Relaxed surfaces of TcN20C10Mg8Ca (P-3m1)

Miller indices refer to the conventional cell with roughly a = 3.3 Å, c = 47.7 Å. A slab's termination, or an adsorbate's site, needn't be the most stable one. Unless it was free, the lattice is the bulk crystal's, which may come from another functional.

A (01-13) slab (40 C, 4 Ca, 32 Mg, 80 N and 4 Tc atoms, net moment 6.9 μB), relaxed in r2SCAN with the first 71 atoms held:
160
Lattice="3.2875 0 0 -1.6438 48.3465 0 0 0 28.31" pbc="T T F"
N 1.644 35.207 11.783
C 1.644 2.51 11.866
Mg 0 29.306 11.878
N 0 18.1 11.961
N 1.644 1.297 12.084
N 1.644 22.891 12.065
Mg 0 38.892 12.086
C 0 16.895 12.177
C 1.644 21.691 12.28
Mg 0 4.998 12.384
N 0 15.691 12.393
N 1.644 42.576 12.388
N 1.644 20.486 12.497
C 1.644 41.372 12.605
N 1.644 8.682 12.687
Ca 0 24.425 12.754
N 1.644 40.167 12.821
C 1.644 7.478 12.903
N 1.644 28.363 13.011
N 1.644 6.273 13.119
N 0 33.159 13.115
Mg 0 43.851 13.124
C 1.644 27.158 13.227
C 0 31.954 13.331
Mg 0 9.958 13.422
N 1.644 25.958 13.443
N 1.644 47.553 13.424
N 0 30.749 13.547
Mg 0 19.544 13.63
C 1.644 46.34 13.641
N 1.644 13.642 13.725
Mg 1.644 34.434 13.85
C 1.644 12.438 13.941
N 1.644 45.136 13.857
Tc 1.644 0.503 14.155
N 1.644 11.233 14.157
N 0 38.119 14.153
C 0 36.915 14.369
N 0 4.217 14.453
Mg 0 14.918 14.46
N 0 35.71 14.585
C 0 3.013 14.669
Mg 1.644 29.809 14.68
N 1.644 18.603 14.763
N 0 1.8 14.886
N 0 23.394 14.867
Mg 1.644 39.395 14.888
C 1.644 17.398 14.979
C 0 22.194 15.083
Mg 1.644 5.501 15.186
N 1.644 16.194 15.195
N 0 43.079 15.191
N 0 20.989 15.299
C 0 41.875 15.407
N 0 9.185 15.489
Ca 1.644 24.928 15.556
N 0 40.67 15.623
C 0 7.981 15.705
N 0 28.866 15.813
N 0 6.776 15.922
N 1.644 33.662 15.917
Mg 1.644 44.354 15.926
C 0 27.661 16.03
C 1.644 32.457 16.133
Mg 1.644 10.461 16.224
N 0 26.461 16.245
N 0 48.056 16.226
N 1.644 31.252 16.349
Mg 1.644 20.047 16.432
C 0 46.843 16.444
N 0 14.145 16.527
N 0 31.984 7.691
C 0 30.77 7.845
N 0 29.559 8.056
Mg 1.644 33.146 8.343
N 1.644 46.882 8.292
C 1.644 45.61 8.409
N 1.644 44.437 8.544
N 0 36.975 8.744
C 0 35.762 8.797
N 0 3.446 8.896
N 0 34.528 8.888
N 0 22.164 8.987
Tc 0 47.936 9.039
C 0 2.257 9.143
Mg 1.644 28.847 9.132
C 0 20.994 9.335
N 0 1.05 9.414
Mg 1.644 38.172 9.41
Mg 1.644 4.552 9.68
N 0 19.828 9.727
Ca 1.644 23.595 9.677
C 0 40.729 9.843
N 0 41.934 9.79
N 0 39.493 9.925
N 0 8.27 9.958
C 0 7.069 10.12
Mg 1.644 43.151 10.134
N 0 27.689 10.196
N 0 5.842 10.298
C 0 26.464 10.281
N 0 25.237 10.355
N 1.644 32.608 10.457
C 1.644 31.403 10.622
Mg 1.644 9.425 10.699
Mg 1.644 19.194 10.835
N 1.644 30.189 10.796
N 0 47.076 10.86
N 0 13.201 11.008
Mg 0 33.927 11.027
C 0 45.814 10.972
C 0 11.991 11.123
N 0 44.636 11.125
N 0 10.761 11.261
Tc 1.644 48.333 11.347
N 1.644 37.627 11.492
C 1.644 36.417 11.635
N 1.644 3.716 11.679
Mg 1.644 14.327 11.768
Mg 0 35.038 16.536
C 0 12.937 16.69
N 0 45.642 16.657
N 0 11.723 16.848
Tc 0 0.977 16.899
N 1.644 38.611 17.086
C 1.644 37.378 17.204
Mg 1.644 15.427 17.283
N 1.644 36.167 17.3
C 1.644 3.49 17.443
N 1.644 4.721 17.375
N 1.644 2.267 17.487
N 0 19.136 17.506
Mg 0 30.165 17.469
Mg 0 39.946 17.612
C 0 17.926 17.695
Mg 0 6.123 17.931
N 0 16.721 17.877
C 1.644 22.862 18.044
N 1.644 24.087 17.961
N 1.644 43.568 17.999
N 1.644 21.634 18.14
C 1.644 42.334 18.179
N 1.644 41.138 18.348
N 1.644 9.736 18.389
C 1.644 8.505 18.517
N 1.644 7.293 18.616
Ca 0 25.753 18.626
N 1.644 29.516 18.579
Mg 0 44.767 18.661
Mg 0 11.122 18.904
C 1.644 28.349 18.969
Mg 0 20.473 19.183
N 1.644 27.178 19.315
N 1.644 14.749 19.417
C 1.644 13.517 19.511
N 1.644 12.301 19.572
Mg 0 16.154 19.975
N 1.644 19.721 20.246
C 1.644 18.514 20.468
N 1.644 17.3 20.635

A (01-12) slab (40 C, 4 Ca, 32 Mg, 80 N and 4 Tc atoms, net moment 5.7 μB), relaxed in r2SCAN with the first 70 atoms held:
160
Lattice="3.2875 0 0 0 47.9255 0 0 0 27.4129" pbc="T T F"
N 0 15.603 11.422
C 1.644 7.374 11.451
N 1.644 22.811 11.516
N 0 47.012 11.487
N 1.644 6.159 11.596
C 0 45.788 11.633
C 1.644 21.6 11.66
Mg 0 29.225 11.704
N 1.644 37.552 11.663
N 1.644 20.384 11.806
C 1.644 36.337 11.809
N 0 44.574 11.779
N 1.644 35.122 11.954
Mg 0 9.82 12.114
Tc 1.644 0.338 12.293
Ca 0 24.301 12.293
Mg 0 38.782 12.472
N 1.644 13.48 12.632
N 0 4.028 12.807
C 1.644 12.265 12.777
N 1.644 28.218 12.78
N 1.644 11.05 12.923
Mg 0 19.377 12.882
C 1.644 27.002 12.926
C 0 2.814 12.953
N 1.644 42.443 12.99
N 0 1.59 13.099
N 1.644 25.791 13.07
C 1.644 41.228 13.135
N 0 32.999 13.164
C 0 31.784 13.309
N 1.644 40.013 13.28
Mg 0 14.711 13.441
N 0 30.569 13.455
Mg 1.644 5.267 13.615
Mg 0 43.673 13.798
N 1.644 18.372 13.958
Mg 1.644 34.229 13.972
N 0 8.928 14.133
C 1.644 17.157 14.104
N 1.644 15.941 14.249
C 0 7.713 14.278
N 0 23.149 14.342
N 1.644 47.35 14.314
N 0 6.497 14.423
C 0 21.938 14.487
Mg 1.644 29.563 14.531
N 0 37.89 14.49
C 1.644 46.127 14.46
N 0 20.722 14.633
C 0 36.675 14.636
N 1.644 44.912 14.606
N 0 35.46 14.781
Mg 1.644 10.158 14.941
Tc 0 0.677 15.12
Ca 1.644 24.639 15.12
Mg 1.644 39.12 15.299
N 0 13.819 15.459
N 1.644 4.367 15.634
C 0 12.603 15.604
N 0 28.556 15.607
N 0 11.388 15.75
Mg 1.644 19.715 15.709
C 1.644 3.152 15.78
C 0 27.34 15.753
N 0 42.781 15.816
N 1.644 1.928 15.926
N 0 26.13 15.897
N 1.644 33.337 15.991
C 0 41.566 15.962
N 0 32.199 7.665
C 0 30.979 7.762
N 0 29.759 7.913
Mg 1.644 4.837 8.011
N 0 22.308 8.383
Mg 1.644 33.317 8.392
N 0 8.433 8.508
C 0 7.229 8.596
N 0 5.988 8.702
C 0 21.122 8.665
Mg 1.644 28.967 8.934
N 0 37.122 8.921
N 0 19.936 8.992
N 0 34.671 9.026
C 0 35.908 8.958
N 1.644 47.049 8.988
C 1.644 45.768 9.067
Ca 1.644 23.681 9.174
N 1.644 44.595 9.188
Mg 1.644 9.517 9.38
Mg 1.644 38.274 9.681
Tc 0 0.113 9.784
N 1.644 3.882 9.899
N 0 13.218 9.885
C 0 26.51 9.941
N 0 27.739 9.918
N 0 10.77 10.033
C 0 12.008 9.952
Mg 1.644 19.212 10.046
N 0 25.281 9.952
C 1.644 2.695 10.201
N 0 39.561 10.324
C 0 40.798 10.308
N 0 42.007 10.317
N 1.644 1.51 10.483
N 1.644 32.625 10.459
C 1.644 31.413 10.57
Mg 0 5.055 10.745
Mg 1.644 14.3 10.73
N 1.644 30.193 10.689
Mg 1.644 43.209 10.734
N 0 18.025 11.057
Mg 0 33.902 11.113
C 0 16.821 11.241
N 1.644 8.587 11.311
N 0 40.353 16.102
C 1.644 32.12 16.172
Mg 1.644 15.038 16.3
N 1.644 30.916 16.356
Mg 0 5.731 16.679
N 0 18.748 16.724
Mg 0 34.641 16.683
Mg 1.644 43.885 16.668
C 0 17.528 16.843
N 0 47.431 16.93
N 0 16.316 16.954
N 1.644 6.934 17.096
C 1.644 8.142 17.105
N 1.644 9.379 17.089
C 0 46.246 17.212
Mg 0 29.728 17.367
N 1.644 38.17 17.38
N 1.644 21.201 17.495
C 1.644 22.43 17.472
N 1.644 23.659 17.461
N 1.644 35.722 17.528
C 1.644 36.933 17.461
N 0 45.058 17.514
Tc 1.644 0.902 17.629
Mg 0 10.666 17.732
Mg 0 39.424 18.033
N 0 4.345 18.225
Ca 0 25.259 18.239
C 0 3.173 18.346
N 0 1.891 18.425
N 1.644 14.27 18.387
N 1.644 29.005 18.421
N 1.644 11.819 18.492
C 1.644 13.032 18.455
Mg 0 19.974 18.479
C 1.644 27.819 18.748
N 1.644 42.952 18.711
C 1.644 41.712 18.817
N 1.644 40.508 18.905
Mg 0 15.623 19.021
N 1.644 26.632 19.03
Mg 0 44.103 19.402
N 1.644 19.182 19.5
N 1.644 16.742 19.748
C 1.644 17.962 19.651

A (01-16) slab (40 C, 4 Ca, 32 Mg, 80 N and 4 Tc atoms, net moment 9 μB), relaxed in r2SCAN with the first 76 atoms held:
160
Lattice="3.2875 0 0 0 50.5593 0 0 0 26.41" pbc="T T F"
N 1.644 37.092 10.967
C 1.644 30.876 11.182
N 1.644 42.156 11.166
Mg 0 33.408 11.281
N 0 21.729 11.441
C 1.644 35.94 11.381
N 1.644 47.235 11.36
N 1.644 1.788 11.541
N 0 27.282 11.464
Mg 0 38.472 11.48
N 1.644 29.724 11.596
C 1.644 41.004 11.58
N 1.644 6.859 11.737
Mg 0 43.535 11.679
N 1.644 34.788 11.794
C 1.644 46.075 11.776
N 1.644 11.923 11.936
C 0 20.582 11.853
Ca 1.644 23.356 11.865
C 0 26.13 11.878
Tc 0 48.635 11.865
C 1.644 0.636 11.954
N 1.644 39.852 11.993
Mg 0 3.176 12.051
N 1.644 16.987 12.135
C 1.644 5.708 12.151
N 1.644 44.924 12.189
Mg 0 8.239 12.25
C 1.644 10.771 12.349
N 0 19.429 12.266
N 0 24.982 12.29
Mg 0 13.303 12.449
N 1.644 50.036 12.371
C 1.644 15.835 12.548
N 1.644 4.556 12.564
N 1.644 9.619 12.763
Mg 0 28.985 12.869
N 1.644 14.684 12.962
N 0 32.99 13.448
Mg 1.644 18.688 13.541
N 0 38.054 13.647
N 0 43.118 13.846
C 0 31.838 13.862
Mg 1.644 34.37 13.961
N 0 48.197 14.039
N 1.644 22.691 14.12
N 1.644 28.244 14.144
C 0 36.902 14.061
N 0 2.75 14.221
Mg 1.644 39.434 14.16
N 0 30.686 14.275
C 0 41.966 14.259
N 0 7.821 14.417
Mg 1.644 44.497 14.359
C 1.644 21.544 14.532
Ca 0 24.318 14.545
N 0 35.75 14.474
C 0 47.037 14.456
Tc 1.644 49.597 14.545
C 0 1.598 14.634
N 0 12.885 14.616
C 1.644 27.092 14.557
Mg 1.644 4.138 14.731
N 0 40.814 14.673
C 0 6.67 14.83
N 0 17.949 14.814
Mg 1.644 9.201 14.93
N 1.644 20.391 14.946
N 0 45.886 14.869
C 0 11.733 15.029
N 1.644 25.944 14.969
N 0 0.438 15.051
Mg 1.644 14.265 15.129
N 0 5.518 15.244
C 0 16.797 15.228
N 0 10.581 15.443
Mg 0 26.992 7.833
N 0 31.072 8.197
N 1.644 20.633 8.265
N 0 36.166 8.368
C 0 29.909 8.514
N 0 41.266 8.578
N 1.644 26.181 8.739
Mg 1.644 32.391 8.72
C 0 34.986 8.657
N 0 0.936 8.906
N 0 28.716 8.872
Mg 1.644 37.427 8.895
C 0 40.08 8.868
N 0 46.428 8.896
C 1.644 19.616 8.973
Ca 0 21.947 8.965
N 0 33.789 8.973
N 0 5.927 9.118
C 1.644 24.972 9.068
Mg 1.644 42.495 9.083
C 0 45.225 9.144
N 0 38.888 9.188
N 0 10.934 9.302
Tc 1.644 47.809 9.261
C 0 50.35 9.271
N 1.644 23.81 9.374
N 0 44.023 9.407
Mg 1.644 2.26 9.455
C 0 4.772 9.455
C 0 9.78 9.638
Mg 1.644 7.27 9.658
N 0 15.957 9.671
N 1.644 18.659 9.713
N 0 49.17 9.699
N 0 3.575 9.815
Mg 1.644 12.293 9.84
C 0 14.799 9.924
N 0 8.582 9.999
N 0 13.566 10.202
Mg 1.644 28.056 10.269
Mg 0 17.732 10.665
N 1.644 32.035 10.789
N 0 15.638 15.621
Mg 1.644 29.942 15.745
Mg 0 19.617 16.141
N 1.644 34.107 16.208
N 1.644 39.092 16.411
C 1.644 32.874 16.486
Mg 0 35.38 16.57
N 1.644 44.099 16.595
N 0 29.014 16.697
N 1.644 31.717 16.739
N 1.644 49.063 16.711
C 1.644 37.894 16.772
Mg 0 40.403 16.752
N 1.644 3.651 17.003
N 0 23.863 17.036
C 1.644 42.902 16.955
Mg 0 45.413 16.955
N 1.644 36.74 17.108
C 1.644 47.883 17.139
Tc 0 50.424 17.149
N 1.644 8.785 17.222
C 1.644 2.449 17.266
Mg 0 5.178 17.327
C 0 22.701 17.342
N 1.644 41.746 17.292
N 1.644 13.885 17.437
Ca 1.644 25.727 17.445
C 0 28.057 17.437
N 1.644 1.246 17.514
C 1.644 7.593 17.542
Mg 0 10.247 17.515
N 1.644 18.958 17.538
N 1.644 46.738 17.504
Mg 0 15.282 17.69
N 0 21.492 17.671
N 1.644 6.408 17.832
C 1.644 12.687 17.753
C 1.644 17.764 17.896
N 1.644 11.508 18.042
N 0 27.04 18.145
N 1.644 16.601 18.213
Mg 1.644 20.681 18.577
